Relaxed point defects in CaIn2O4 (Pnma)

Each is one defect in a periodic cell, named by the atoms that it adds and removes. Nearby atoms may have rearranged, and its site needn't be the most stable one. Unless it was free, the lattice is the bulk crystal's, which may come from another functional.

One interstitial In atom (Ca12In25O48, charge +2, atomic moments summing to 0.8 μB), loosely relaxed in r2SCAN:
85
Lattice="0 -9.6586 0 -9.6606 0 0 0 0 -11.3212" pbc="T T T"
O -3.597 -5.634 -10.982
O -3.651 -8.726 -10.908
O -3.65 -2.544 -10.905
O -1.01 -9.023 -10.568
O -1.007 -2.247 -10.567
O -0.842 -5.633 -10.452
In -5.658 -8.853 -10.103
In -5.646 -5.634 -10.112
In -5.658 -2.414 -10.102
In -9.015 -0.804 -10.081
In -8.985 -7.222 -10.007
In -8.985 -4.041 -10.007
Ca -2.471 -7.222 -9.554
Ca -2.47 -4.048 -9.553
O -7.71 -8.861 -9.34
O -7.674 -5.633 -9.278
O -7.71 -2.406 -9.339
O -5.048 -0.804 -8.859
Ca -2.319 -0.803 -8.937
O -5.106 -7.242 -8.842
O -5.106 -4.025 -8.841
O -0.31 -7.288 -8.147
O -0.308 -3.982 -8.145
O -0.209 -0.805 -8.065
O -2.83 -5.634 -7.69
O -2.839 -8.852 -7.491
O -2.838 -2.414 -7.491
Ca -7.284 -7.231 -7.393
Ca -7.284 -4.041 -7.392
Ca -7.371 -0.804 -7.425
In -4.175 -7.214 -6.948
In -0.824 -5.635 -6.875
In -4.175 -4.052 -6.947
In -4.284 -0.804 -6.851
In -0.761 -8.834 -6.754
In -0.761 -2.435 -6.755
O -5.726 -8.855 -6.545
O -5.704 -5.634 -6.501
O -5.725 -2.412 -6.544
O -8.469 -5.635 -6.007
O -8.398 -8.855 -5.934
O -8.397 -2.412 -5.934
O -1.194 -7.225 -5.331
O -1.194 -4.043 -5.332
O -1.177 -0.804 -5.3
O -3.989 -7.227 -4.853
O -3.988 -4.04 -4.852
O -4.062 -0.803 -4.732
In -5.599 -8.775 -4.462
In -8.83 -7.196 -4.477
In -8.829 -4.071 -4.478
In -5.598 -2.49 -4.46
In -5.46 -5.634 -4.363
In -8.795 -0.804 -4.435
Ca -2.426 -8.827 -3.983
Ca -2.426 -2.432 -3.984
Ca -2.364 -5.629 -3.92
O -6.833 -7.193 -3.657
O -6.831 -4.075 -3.658
O -6.705 -0.803 -3.504
O -9.215 -8.819 -3.207
O -9.212 -2.447 -3.208
O -9.371 -5.633 -3.142
O -4.608 -8.619 -2.591
O -4.611 -2.644 -2.588
O -4.508 -5.632 -2.454
O -1.814 -0.804 -2.216
O -1.975 -7.256 -2.006
O -1.975 -4.005 -2.007
In -4.694 -0.801 -1.825
Ca -7.25 -8.776 -1.718
Ca -7.172 -5.634 -1.73
Ca -7.246 -2.494 -1.718
In -0.546 -8.775 -1.395
In -0.542 -2.487 -1.397
In -0.695 -5.631 -1.259
In -4 -7.209 -1.147
In -4 -4.056 -1.148
O -8.817 -0.803 -0.877
O -8.82 -7.232 -0.786
O -8.819 -4.032 -0.786
O -6.052 -7.241 -0.289
O -6.052 -4.028 -0.288
O -6.152 -0.806 -0.311
In -2.582 -0.808 -0.225

O in place of one Ca atom (Ca11In24O49, charge -2), loosely relaxed in r2SCAN:
84
Lattice="0 -9.6586 0 -9.6606 0 0 0 0 -11.3212" pbc="T T T"
O -3.635 -8.877 -10.975
O -3.634 -5.638 -10.986
O -3.631 -2.43 -10.99
O -0.84 -8.887 -10.538
O -0.845 -2.461 -10.459
O -0.831 -5.616 -10.442
In -5.642 -8.868 -10.094
In -5.641 -5.654 -10.085
In -5.655 -2.431 -10.113
In -8.982 -0.815 -10.065
In -8.994 -7.278 -10.048
In -8.963 -4.035 -10.046
Ca -2.451 -7.267 -9.625
Ca -2.48 -4.037 -9.618
Ca -2.425 -0.826 -9.623
O -7.671 -8.871 -9.287
O -7.675 -5.659 -9.284
O -7.674 -2.428 -9.296
O -5.105 -7.266 -8.802
O -5.119 -4.031 -8.847
O -5.174 -0.828 -8.817
O -0.308 -7.293 -8.168
O -0.276 -0.84 -8.173
O -0.174 -4.012 -8.12
O -2.871 -8.926 -7.775
O -2.854 -5.616 -7.777
O -2.837 -2.449 -7.704
Ca -7.259 -7.275 -7.357
Ca -7.298 -4.04 -7.383
Ca -7.287 -0.825 -7.372
In -0.796 -5.611 -6.956
In -0.87 -8.932 -6.87
In -4.094 -7.27 -6.901
In -4.161 -4.048 -6.938
In -0.805 -2.446 -6.863
In -4.168 -0.831 -6.948
O -5.671 -8.875 -6.472
O -5.715 -5.621 -6.542
O -5.697 -2.455 -6.543
O -8.525 -8.83 -5.977
O -8.426 -2.452 -5.961
O -1.744 -7.193 -5.87
O -8.506 -5.72 -5.939
O -1.225 -4.09 -5.387
O -1.159 -0.895 -5.449
O -4.136 -7.155 -4.801
O -4.015 -4.038 -4.812
O -4.032 -0.907 -4.845
O -1.274 -7.564 -4.507
In -8.904 -4.047 -4.459
In -8.863 -0.804 -4.466
In -8.791 -7.287 -4.371
In -5.565 -5.628 -4.395
In -5.515 -2.439 -4.4
In -5.327 -8.877 -4.321
Ca -2.489 -5.763 -3.865
Ca -2.345 -2.201 -3.921
O -6.857 -4.023 -3.662
O -6.81 -0.842 -3.703
O -6.789 -7.252 -3.632
O -9.473 -2.421 -3.222
O -9.1 -8.918 -3.057
O -9.262 -5.629 -3.114
O -4.619 -5.642 -2.429
O -4.643 -2.424 -2.421
O -4.823 -8.874 -2.288
O -2.002 -4.045 -1.97
O -2.009 -0.882 -1.874
O -2.006 -7.18 -1.785
Ca -7.176 -8.875 -1.716
Ca -7.187 -5.657 -1.718
Ca -7.171 -2.417 -1.745
In -0.727 -8.867 -1.402
In -0.651 -5.634 -1.259
In -0.664 -2.44 -1.266
In -4.041 -7.265 -1.18
In -4.029 -4.035 -1.187
In -4.032 -0.811 -1.181
O -8.804 -7.24 -0.825
O -8.793 -4.021 -0.839
O -8.802 -0.87 -0.841
O -6.06 -4.044 -0.279
O -6.057 -7.239 -0.233
O -6.064 -0.841 -0.25

O in place of one Ca atom (Ca11In24O49, charge -4), loosely relaxed in r2SCAN:
84
Lattice="0 -9.6586 0 -9.6606 0 0 0 0 -11.3212" pbc="T T T"
O -3.647 -8.946 -11.022
O -3.627 -2.429 -10.966
O -3.65 -5.525 -10.904
O -0.789 -8.929 -10.622
O -0.82 -2.452 -10.463
O -0.739 -5.523 -10.389
In -5.657 -8.867 -10.192
In -8.97 -7.281 -10.125
In -5.629 -5.634 -10.123
In -5.633 -2.424 -10.091
In -8.974 -0.786 -10.137
In -8.926 -4.01 -10.044
Ca -2.355 -7.227 -9.894
Ca -2.431 -4.015 -9.594
Ca -2.388 -0.788 -9.645
O -7.658 -8.862 -9.334
O -7.647 -5.645 -9.308
O -7.673 -2.401 -9.3
O -5.223 -7.279 -8.852
O -5.163 -4.012 -8.813
O -5.185 -0.778 -8.817
O -0.247 -7.288 -8.217
O -0.267 -0.798 -8.195
O -0.191 -4.013 -8.119
O -2.823 -8.871 -7.767
O -2.835 -5.598 -7.775
O -2.845 -2.418 -7.725
Ca -7.258 -7.244 -7.393
Ca -7.291 -4.015 -7.401
Ca -7.267 -0.792 -7.377
In -4.13 -7.231 -7.09
In -4.153 -0.803 -6.965
In -0.837 -8.868 -6.851
In -0.79 -5.653 -6.949
In -4.161 -4.02 -6.93
In -0.789 -2.418 -6.903
O -5.73 -5.572 -6.602
O -5.699 -2.398 -6.542
O -5.483 -8.838 -6.352
O -8.424 -8.877 -6.02
O -8.419 -5.629 -5.998
O -8.424 -2.446 -5.995
O -1.111 -7.199 -5.527
O -1.161 -0.878 -5.472
O -1.253 -4.058 -5.448
O -3.983 -6.901 -5.057
O -3.939 -1.008 -4.85
O -4.06 -3.98 -4.816
In -8.809 -7.274 -4.513
In -8.918 -4.063 -4.491
In -8.876 -0.836 -4.482
In -5.571 -5.601 -4.448
In -5.573 -2.38 -4.39
In -4.47 -8.749 -4.227
Ca -2.296 -5.942 -3.93
Ca -2.324 -2.377 -3.945
O -6.907 -4.05 -3.661
O -6.855 -7.127 -3.649
O -6.975 -1.021 -3.59
O -9.592 -5.701 -3.274
O -9.611 -2.465 -3.298
O -9.284 -8.858 -3.181
O -2.708 -8.101 -3.055
O -4.625 -5.665 -2.458
O -4.678 -2.49 -2.412
O -5.081 -9.019 -2.28
O -1.991 -4.062 -1.953
Ca -7.316 -8.9 -1.886
O -2.075 -1.008 -1.869
In -1.081 -8.804 -1.673
Ca -7.071 -5.682 -1.739
Ca -7.148 -2.44 -1.726
In -3.983 -7.37 -1.371
In -0.639 -2.434 -1.277
In -0.554 -5.571 -1.237
In -3.993 -4.083 -1.176
In -4.091 -0.874 -1.187
O -8.686 -7.129 -0.875
O -1.932 -7.058 -0.898
O -8.75 -4.006 -0.883
O -8.779 -0.925 -0.921
O -5.954 -7.232 -0.296
O -6.051 -4.039 -0.28
O -6.099 -0.882 -0.221

O in place of one Ca atom (Ca11In24O49, charge -1, atomic moments summing to 0.9 μB), loosely relaxed in r2SCAN:
84
Lattice="0 -9.6586 0 -9.6606 0 0 0 0 -11.3212" pbc="T T T"
O -3.636 -8.875 -10.979
O -3.634 -5.635 -10.988
O -3.629 -2.431 -10.99
O -0.84 -8.876 -10.51
O -0.845 -2.465 -10.465
O -0.839 -5.634 -10.425
In -5.655 -8.871 -10.111
In -5.656 -5.651 -10.108
In -8.972 -4.037 -10.056
In -5.652 -2.432 -10.115
In -8.977 -0.822 -10.079
In -9.013 -7.277 -10.039
Ca -2.475 -7.268 -9.623
Ca -2.487 -4.039 -9.613
Ca -2.433 -0.831 -9.629
O -7.688 -8.866 -9.285
O -7.691 -5.662 -9.285
O -7.672 -2.437 -9.306
O -5.112 -4.042 -8.856
O -5.132 -7.263 -8.831
O -5.167 -0.821 -8.826
O -0.253 -0.867 -8.182
O -0.325 -7.286 -8.104
O -0.189 -4.016 -8.126
O -2.869 -8.9 -7.745
O -2.852 -5.64 -7.721
O -2.837 -2.449 -7.703
Ca -7.303 -7.271 -7.38
Ca -7.302 -4.037 -7.395
Ca -7.287 -0.831 -7.378
In -4.174 -0.828 -6.96
In -0.855 -8.982 -6.912
In -4.185 -7.262 -6.946
In -0.812 -5.591 -6.95
In -4.174 -4.038 -6.942
In -0.809 -2.455 -6.862
O -5.689 -8.86 -6.468
O -5.74 -5.618 -6.535
O -5.7 -2.451 -6.545
O -8.544 -8.816 -5.959
O -8.432 -2.465 -5.962
O -8.542 -5.748 -5.935
O -1.713 -7.263 -5.711
O -1.152 -0.892 -5.459
O -1.232 -4.109 -5.383
O -4.032 -0.895 -4.861
O -4.068 -7.135 -4.843
O -4.008 -4.018 -4.815
In -8.901 -4.051 -4.459
In -8.853 -0.813 -4.463
O -1.291 -7.611 -4.439
In -8.692 -7.29 -4.371
In -5.53 -5.606 -4.395
In -5.521 -2.428 -4.4
In -5.279 -8.87 -4.327
Ca -2.356 -2.171 -3.914
Ca -2.474 -5.657 -3.816
O -6.86 -4.034 -3.662
O -6.806 -0.832 -3.703
O -6.736 -7.237 -3.631
O -9.324 -5.666 -3.16
O -9.47 -2.425 -3.225
O -9.11 -8.894 -3.082
O -4.581 -5.635 -2.445
O -4.626 -2.419 -2.431
O -4.782 -8.869 -2.309
O -1.998 -4.05 -1.971
O -1.996 -0.873 -1.867
O -1.997 -7.184 -1.8
Ca -7.164 -8.882 -1.72
Ca -7.185 -5.654 -1.713
Ca -7.171 -2.42 -1.741
In -0.72 -8.864 -1.388
In -0.664 -2.448 -1.268
In -4.032 -7.259 -1.179
In -0.647 -5.64 -1.244
In -4.027 -4.026 -1.182
In -4.026 -0.812 -1.18
O -8.8 -4.039 -0.855
O -8.808 -0.86 -0.854
O -8.804 -7.238 -0.825
O -6.056 -7.24 -0.254
O -6.063 -4.043 -0.292
O -6.066 -0.841 -0.255

O in place of one Ca atom (Ca11In24O49, charge -3, atomic moments summing to 0.9 μB), loosely relaxed in r2SCAN:
84
Lattice="0 -9.6586 0 -9.6606 0 0 0 0 -11.3212" pbc="T T T"
O -3.659 -8.945 -11.007
O -3.671 -5.543 -10.954
O -3.62 -2.432 -11
O -0.785 -8.953 -10.557
O -0.821 -2.454 -10.476
O -0.755 -5.534 -10.408
In -5.646 -8.873 -10.159
In -8.996 -7.276 -10.107
In -5.64 -5.646 -10.129
In -8.933 -4.022 -10.059
In -5.633 -2.43 -10.128
In -8.971 -0.809 -10.101
Ca -2.406 -7.245 -9.813
Ca -2.434 -4.028 -9.617
Ca -2.406 -0.808 -9.636
O -7.66 -8.863 -9.34
O -7.656 -5.658 -9.318
O -7.667 -2.414 -9.317
O -5.159 -7.272 -8.852
O -5.163 -4.025 -8.839
O -5.17 -0.815 -8.835
O -0.283 -7.294 -8.213
O -0.267 -0.803 -8.173
O -0.184 -4.011 -8.127
O -2.853 -8.884 -7.741
O -2.834 -5.623 -7.743
O -2.836 -2.432 -7.727
Ca -7.274 -7.262 -7.414
Ca -7.272 -4.035 -7.404
Ca -7.287 -0.812 -7.402
In -4.14 -7.257 -7.011
In -0.771 -5.646 -6.958
In -4.151 -4.034 -6.963
In -4.161 -0.82 -6.968
In -0.784 -2.421 -6.898
In -0.865 -8.869 -6.837
O -5.688 -5.617 -6.574
O -5.686 -2.446 -6.552
O -5.662 -8.874 -6.5
O -8.456 -8.868 -6.018
O -8.411 -5.641 -5.995
O -8.405 -2.442 -5.988
O -1.149 -7.178 -5.527
O -1.157 -0.881 -5.456
O -1.225 -4.035 -5.433
O -4.062 -7.16 -4.918
O -4.032 -0.913 -4.86
O -4.004 -4.037 -4.833
In -8.874 -7.279 -4.499
In -8.893 -4.051 -4.5
In -8.848 -0.814 -4.499
In -5.307 -8.864 -4.361
In -5.529 -5.642 -4.433
In -5.522 -2.446 -4.416
Ca -2.34 -5.804 -4.061
Ca -2.334 -2.238 -3.954
O -6.828 -7.235 -3.719
O -6.867 -4.055 -3.674
O -6.822 -0.857 -3.723
O -9.527 -5.673 -3.261
O -9.471 -2.434 -3.258
O -9.186 -8.879 -3.159
O -2.309 -7.76 -2.819
O -4.661 -5.657 -2.443
O -4.669 -2.456 -2.436
O -4.915 -8.924 -2.322
O -1.999 -4.058 -1.991
O -2.025 -0.947 -1.888
Ca -7.236 -8.879 -1.776
Ca -7.163 -2.426 -1.758
Ca -7.112 -5.676 -1.743
In -0.824 -8.849 -1.491
In -3.98 -7.316 -1.317
In -0.606 -5.59 -1.271
In -0.646 -2.445 -1.286
In -4.011 -4.055 -1.2
In -4.05 -0.836 -1.213
O -8.752 -7.204 -0.888
O -8.765 -4.025 -0.893
O -8.799 -0.872 -0.907
O -1.924 -7.122 -0.806
O -6.002 -7.242 -0.297
O -6.069 -4.03 -0.305
O -6.086 -0.864 -0.27

O in place of one In atom (Ca12In23O49, charge +1, atomic moments summing to 1.7 μB), loosely relaxed in r2SCAN:
84
Lattice="0 -9.6586 0 -9.6606 0 0 0 0 -11.3212" pbc="T T T"
O -3.269 -8.855 -11.094
O -3.622 -5.649 -10.95
O -3.621 -2.401 -10.951
O -0.934 -8.855 -10.508
O -0.823 -5.635 -10.475
O -0.824 -2.417 -10.475
In -5.686 -5.649 -10.222
In -5.685 -2.399 -10.221
In -8.97 -7.23 -10.043
In -8.978 -4.025 -10.045
In -8.97 -0.82 -10.041
O -5.502 -8.855 -9.585
Ca -2.392 -7.22 -9.567
Ca -2.441 -4.025 -9.627
Ca -2.393 -0.833 -9.566
O -7.638 -5.655 -9.283
O -7.637 -2.394 -9.281
O -7.828 -8.854 -9.178
O -5.073 -7.642 -8.949
O -5.174 -4.024 -8.905
O -5.072 -0.407 -8.948
O -0.314 -7.241 -8.152
O -0.318 -0.81 -8.153
O -0.3 -4.026 -8.146
O -2.898 -5.675 -7.717
O -2.898 -2.378 -7.716
O -2.843 -8.854 -7.643
Ca -7.297 -4.026 -7.405
Ca -7.343 -7.265 -7.339
Ca -7.342 -0.784 -7.337
In -4.189 -4.027 -7.012
In -0.832 -5.632 -6.86
In -0.831 -2.419 -6.86
In -0.804 -8.855 -6.849
In -4.1 -7.279 -6.836
In -4.099 -0.772 -6.835
O -5.647 -5.719 -6.594
O -5.646 -2.333 -6.594
O -5.647 -8.854 -6.482
O -8.454 -8.854 -5.961
O -8.454 -5.637 -5.985
O -8.453 -2.413 -5.985
O -1.246 -7.224 -5.394
O -1.24 -4.025 -5.38
O -1.246 -0.827 -5.394
O -4.022 -4.025 -4.904
O -3.99 -7.266 -4.746
O -3.991 -0.785 -4.746
In -8.869 -7.242 -4.453
In -8.868 -4.024 -4.489
In -8.87 -0.808 -4.453
In -5.498 -5.636 -4.404
In -5.499 -2.414 -4.404
In -5.534 -8.855 -4.308
Ca -2.335 -8.855 -3.915
Ca -2.385 -5.63 -3.907
Ca -2.386 -2.419 -3.907
O -6.836 -7.222 -3.682
O -6.82 -4.025 -3.721
O -6.837 -0.827 -3.683
O -9.586 -8.854 -3.303
O -9.409 -5.624 -3.205
O -9.409 -2.425 -3.204
O -4.472 -5.604 -2.531
O -4.472 -2.447 -2.531
O -4.636 -8.855 -2.37
O -1.996 -7.229 -2.004
O -1.987 -4.025 -1.965
O -1.995 -0.821 -2.003
Ca -7.223 -5.631 -1.789
Ca -7.223 -2.417 -1.789
Ca -7.001 -8.854 -1.407
In -0.646 -8.853 -1.325
In -0.666 -5.636 -1.284
In -0.666 -2.413 -1.283
In -4.024 -7.204 -1.2
In -4.026 -4.025 -1.202
In -4.024 -0.848 -1.2
O -8.816 -7.269 -0.836
O -8.81 -4.024 -0.842
O -8.816 -0.779 -0.835
O -6.019 -7.065 -0.41
O -6.048 -4.024 -0.366
O -6.019 -0.983 -0.409

O in place of one In atom (Ca12In23O49, charge -1), loosely relaxed in r2SCAN:
84
Lattice="0 -9.6586 0 -9.6606 0 0 0 0 -11.3212" pbc="T T T"
O -3.604 -2.401 -10.981
O -3.614 -8.845 -10.915
O -3.604 -5.633 -10.945
O -0.807 -8.861 -10.509
O -0.831 -5.634 -10.458
O -0.834 -2.427 -10.45
In -5.68 -8.843 -10.155
In -8.961 -7.25 -10.056
In -5.613 -5.65 -10.063
In -5.632 -2.417 -10.112
In -8.982 -4.034 -10.028
In -8.957 -0.803 -10.046
Ca -2.36 -0.792 -9.662
Ca -2.396 -7.252 -9.59
Ca -2.438 -4.032 -9.583
O -7.679 -8.857 -9.281
O -7.66 -5.632 -9.287
O -7.669 -2.426 -9.3
O -5.118 -4.014 -8.804
O -5.245 -0.787 -8.824
O -5.208 -7.292 -8.731
O -0.268 -7.264 -8.141
O -0.268 -4.03 -8.127
O -0.28 -0.811 -8.127
O -2.843 -8.864 -7.703
O -2.825 -5.619 -7.719
O -2.831 -2.45 -7.725
Ca -7.314 -7.219 -7.37
Ca -7.271 -4.028 -7.37
Ca -7.317 -0.835 -7.368
In -4.102 -0.881 -7.101
In -4.097 -7.196 -6.903
In -0.803 -5.648 -6.858
In -4.158 -4.05 -6.889
In -0.818 -2.427 -6.851
In -0.815 -8.866 -6.823
O -5.582 -8.889 -6.477
O -5.686 -5.62 -6.486
O -5.646 -2.376 -6.478
O -8.436 -8.9 -5.978
O -8.444 -5.624 -5.99
O -8.459 -2.421 -5.965
O -1.173 -7.266 -5.382
O -1.236 -4.027 -5.404
O -1.371 -0.822 -5.367
O -5.514 -9.324 -5.09
O -4.25 -0.444 -4.992
O -3.817 -6.991 -4.871
O -3.996 -3.927 -4.789
In -8.837 -7.234 -4.451
In -8.844 -4.042 -4.449
In -8.877 -0.837 -4.436
In -5.486 -5.749 -4.332
In -5.59 -2.422 -4.325
Ca -2.667 -8.715 -3.887
Ca -2.307 -5.58 -3.921
Ca -2.304 -2.445 -3.85
O -6.843 -4.072 -3.619
O -6.948 -7.038 -3.543
O -6.996 -1.123 -3.476
O -9.601 -5.615 -3.269
O -9.637 -2.459 -3.274
O -9.301 -8.865 -3.21
O -4.427 -2.368 -2.518
O -4.511 -8.83 -2.404
O -4.556 -5.614 -2.406
Ca -6.849 -8.88 -2.185
O -1.972 -7.254 -1.966
O -1.965 -0.779 -1.965
O -2.002 -4.024 -1.925
Ca -7.154 -5.661 -1.679
Ca -7.222 -2.422 -1.633
In -0.555 -8.852 -1.335
In -0.659 -5.641 -1.274
In -0.675 -2.413 -1.258
In -3.989 -7.233 -1.152
In -4.021 -4 -1.179
In -3.988 -0.774 -1.172
O -8.803 -7.197 -0.847
O -8.812 -4.03 -0.843
O -8.815 -0.868 -0.839
O -6.017 -4.018 -0.261
O -6.016 -0.824 -0.294
O -6.015 -7.217 -0.249

O in place of one In atom (Ca12In23O49, charge -3), loosely relaxed in r2SCAN:
84
Lattice="0 -9.6586 0 -9.6606 0 0 0 0 -11.3212" pbc="T T T"
O -3.594 -8.858 -10.954
O -3.578 -5.626 -10.974
O -3.579 -2.433 -10.986
O -0.821 -8.868 -10.516
O -0.843 -2.453 -10.468
O -0.844 -5.63 -10.448
In -5.652 -8.86 -10.129
In -5.607 -5.647 -10.083
In -5.623 -2.422 -10.122
In -8.988 -7.266 -10.009
In -8.996 -4.036 -10.02
In -8.998 -0.812 -10.045
Ca -2.448 -4.035 -9.554
Ca -2.47 -0.818 -9.556
Ca -2.472 -7.259 -9.544
O -7.669 -8.878 -9.294
O -7.661 -5.641 -9.301
O -7.665 -2.425 -9.31
O -5.025 -7.246 -8.875
O -5.019 -0.835 -8.909
O -5.093 -4.025 -8.839
O -0.369 -0.841 -8.186
O -0.343 -7.27 -8.147
O -0.292 -4.048 -8.128
O -2.843 -8.869 -7.666
O -2.859 -5.641 -7.677
O -2.847 -2.439 -7.679
Ca -7.276 -4.053 -7.367
Ca -7.248 -0.807 -7.361
Ca -7.241 -7.324 -7.225
In -4.224 -7.299 -6.883
In -0.843 -5.662 -6.851
In -4.156 -4.029 -6.902
In -4.211 -0.798 -6.91
In -0.855 -8.9 -6.845
In -0.824 -2.431 -6.846
O -5.675 -8.901 -6.727
O -5.696 -5.606 -6.495
O -5.702 -2.448 -6.518
O -8.525 -8.955 -6.073
O -8.475 -5.657 -5.974
O -8.454 -2.468 -6.002
O -1.213 -7.288 -5.37
O -1.211 -4.053 -5.381
O -1.176 -0.832 -5.352
O -3.849 -7.009 -4.863
O -3.856 -1.01 -4.871
O -3.97 -3.991 -4.788
O -6.777 -7.788 -4.463
In -8.91 -7.284 -4.499
In -8.814 -4.049 -4.453
In -8.822 -0.837 -4.474
In -5.469 -2.328 -4.353
In -5.406 -5.636 -4.34
Ca -2.866 -8.849 -3.983
Ca -2.304 -5.626 -3.913
Ca -2.308 -2.415 -3.936
O -6.799 -4.042 -3.642
O -6.951 -1.104 -3.54
O -6.84 -6.866 -3.288
O -9.52 -5.655 -3.25
O -9.546 -2.463 -3.255
O -9.151 -8.86 -3.155
O -4.521 -8.854 -2.395
O -4.42 -5.623 -2.43
O -4.529 -2.419 -2.408
Ca -6.833 -8.9 -2.22
O -1.949 -7.279 -1.982
O -1.954 -0.796 -1.986
O -1.961 -4.035 -1.946
Ca -7.172 -2.415 -1.701
Ca -7.204 -5.615 -1.565
In -0.553 -8.862 -1.346
In -0.669 -5.657 -1.263
In -0.66 -2.42 -1.278
In -3.975 -7.253 -1.161
In -3.979 -4.022 -1.165
In -3.971 -0.799 -1.164
O -8.812 -7.183 -0.8
O -8.802 -4.036 -0.834
O -8.807 -0.883 -0.836
O -6.003 -7.224 -0.267
O -6.017 -4.035 -0.265
O -6.015 -0.823 -0.298

O in place of one In atom (Ca12In23O49, charge -5), loosely relaxed in r2SCAN:
84
Lattice="0 -9.6586 0 -9.6606 0 0 0 0 -11.3212" pbc="T T T"
O -3.549 -5.576 -11.002
O -3.548 -2.477 -11.004
O -3.607 -8.855 -10.911
O -0.867 -8.856 -10.486
O -0.857 -5.6 -10.357
O -0.858 -2.453 -10.357
In -5.607 -5.626 -10.071
In -5.609 -2.427 -10.072
In -9.035 -7.25 -10.045
In -8.983 -4.026 -9.973
In -9.035 -0.803 -10.045
In -5.645 -8.855 -9.896
Ca -2.493 -7.235 -9.47
Ca -2.487 -4.027 -9.538
Ca -2.492 -0.817 -9.474
O -7.792 -8.855 -9.45
O -7.664 -5.653 -9.264
O -7.664 -2.398 -9.263
O -4.719 -0.935 -8.951
O -4.721 -7.117 -8.945
O -5.098 -4.025 -8.808
O -0.235 -7.255 -8.062
O -0.235 -0.798 -8.061
O -0.15 -4.025 -8.026
O -2.807 -5.561 -7.677
O -2.807 -2.489 -7.681
O -6.01 -8.857 -7.611
O -2.836 -8.854 -7.566
Ca -7.497 -7.234 -7.341
Ca -7.334 -4.026 -7.336
Ca -7.5 -0.819 -7.341
In -4.152 -4.024 -6.88
In -4.419 -0.693 -6.853
In -0.839 -8.855 -6.773
In -4.419 -7.36 -6.848
In -0.883 -5.627 -6.8
In -0.885 -2.424 -6.799
O -5.79 -5.622 -6.54
O -5.79 -2.428 -6.54
O -8.433 -8.854 -5.884
O -8.53 -5.607 -5.924
O -8.529 -2.444 -5.924
O -5.002 -8.858 -5.362
O -1.193 -7.273 -5.318
O -1.249 -4.025 -5.319
O -1.189 -0.777 -5.315
O -3.749 -6.734 -4.936
O -3.744 -1.321 -4.944
O -4.034 -4.027 -4.756
In -8.929 -7.197 -4.384
In -5.466 -5.626 -4.361
In -8.822 -4.026 -4.394
In -5.464 -2.422 -4.362
In -8.926 -0.854 -4.383
Ca -3.002 -8.856 -4.244
Ca -2.295 -5.605 -3.829
Ca -2.296 -2.444 -3.825
Ca -6.223 -8.852 -3.556
O -7.004 -6.833 -3.632
O -6.826 -4.024 -3.609
O -6.999 -1.215 -3.628
O -9.602 -5.58 -3.185
O -9.594 -2.471 -3.181
O -9.155 -8.855 -3.143
O -4.363 -8.857 -2.4
O -4.618 -5.673 -2.356
O -4.604 -2.382 -2.363
O -1.968 -7.228 -1.901
O -2.029 -4.027 -1.916
O -1.968 -0.824 -1.901
Ca -7.168 -5.752 -1.628
Ca -7.175 -2.306 -1.631
In -0.552 -8.856 -1.345
In -0.715 -5.619 -1.188
In -4.06 -4.027 -1.161
In -0.717 -2.434 -1.187
In -3.996 -7.272 -1.075
In -3.998 -0.781 -1.075
O -8.892 -7.123 -0.803
O -8.838 -4.027 -0.778
O -8.892 -0.93 -0.803
O -6.067 -4.028 -0.23
O -5.989 -7.2 -0.143
O -5.99 -0.856 -0.148

O in place of one In atom (Ca12In23O49, charge -2, atomic moments summing to 0.9 μB), loosely relaxed in r2SCAN:
84
Lattice="0 -9.6586 0 -9.6606 0 0 0 0 -11.3212" pbc="T T T"
O -3.586 -5.638 -10.975
O -3.587 -2.428 -10.974
O -3.601 -8.861 -10.943
O -0.82 -8.868 -10.52
O -0.835 -2.446 -10.47
O -0.838 -5.636 -10.447
In -5.655 -8.857 -10.124
In -5.618 -5.648 -10.088
In -5.625 -2.417 -10.108
In -8.985 -0.81 -10.054
In -8.984 -7.268 -10.023
In -8.983 -4.038 -10.025
Ca -2.466 -7.259 -9.555
Ca -2.442 -4.035 -9.566
Ca -2.451 -0.815 -9.563
O -7.669 -8.872 -9.294
O -7.662 -5.647 -9.292
O -7.664 -2.426 -9.309
O -5.083 -0.815 -8.855
O -5.07 -7.247 -8.845
O -5.098 -4.023 -8.837
O -0.317 -0.829 -8.166
O -0.319 -7.273 -8.137
O -0.263 -4.041 -8.12
O -2.854 -8.859 -7.663
O -2.854 -5.626 -7.688
O -2.833 -2.423 -7.687
Ca -7.278 -4.04 -7.372
Ca -7.275 -0.808 -7.368
Ca -7.257 -7.284 -7.294
In -4.2 -7.257 -6.887
In -0.838 -5.654 -6.867
In -4.153 -4.005 -6.917
In -4.196 -0.797 -6.903
In -0.86 -8.897 -6.846
In -0.811 -2.426 -6.844
O -5.678 -8.864 -6.659
O -5.695 -5.591 -6.497
O -5.698 -2.43 -6.505
O -8.511 -8.919 -6.04
O -8.465 -5.683 -5.957
O -8.443 -2.459 -5.99
O -1.255 -7.276 -5.384
O -1.196 -4.061 -5.379
O -1.167 -0.82 -5.357
O -3.88 -6.99 -4.854
O -3.859 -0.988 -4.868
O -3.95 -3.957 -4.798
O -6.771 -7.936 -4.541
In -8.982 -7.282 -4.52
In -8.812 -4.044 -4.459
In -8.825 -0.843 -4.457
In -5.375 -5.546 -4.367
In -5.47 -2.293 -4.343
Ca -2.903 -8.834 -3.966
Ca -2.306 -5.619 -3.918
Ca -2.304 -2.401 -3.936
O -6.802 -4.058 -3.63
O -6.962 -1.11 -3.508
O -6.723 -7.024 -3.444
O -9.561 -2.47 -3.257
O -9.124 -8.841 -3.158
O -9.427 -5.668 -3.221
O -4.558 -8.863 -2.38
O -4.508 -5.628 -2.414
O -4.525 -2.424 -2.407
Ca -6.882 -8.969 -2.09
O -1.958 -7.268 -2.002
O -1.955 -0.793 -1.986
O -1.968 -4.053 -1.95
Ca -7.168 -2.452 -1.685
Ca -7.187 -5.644 -1.628
In -0.564 -8.862 -1.353
In -0.66 -5.66 -1.261
In -0.66 -2.425 -1.279
In -3.985 -7.26 -1.16
In -3.989 -4.028 -1.16
In -3.972 -0.804 -1.159
O -8.8 -0.873 -0.851
O -8.801 -7.199 -0.819
O -8.797 -4.048 -0.84
O -6.016 -7.233 -0.272
O -6.025 -4.045 -0.262
O -6.017 -0.83 -0.281
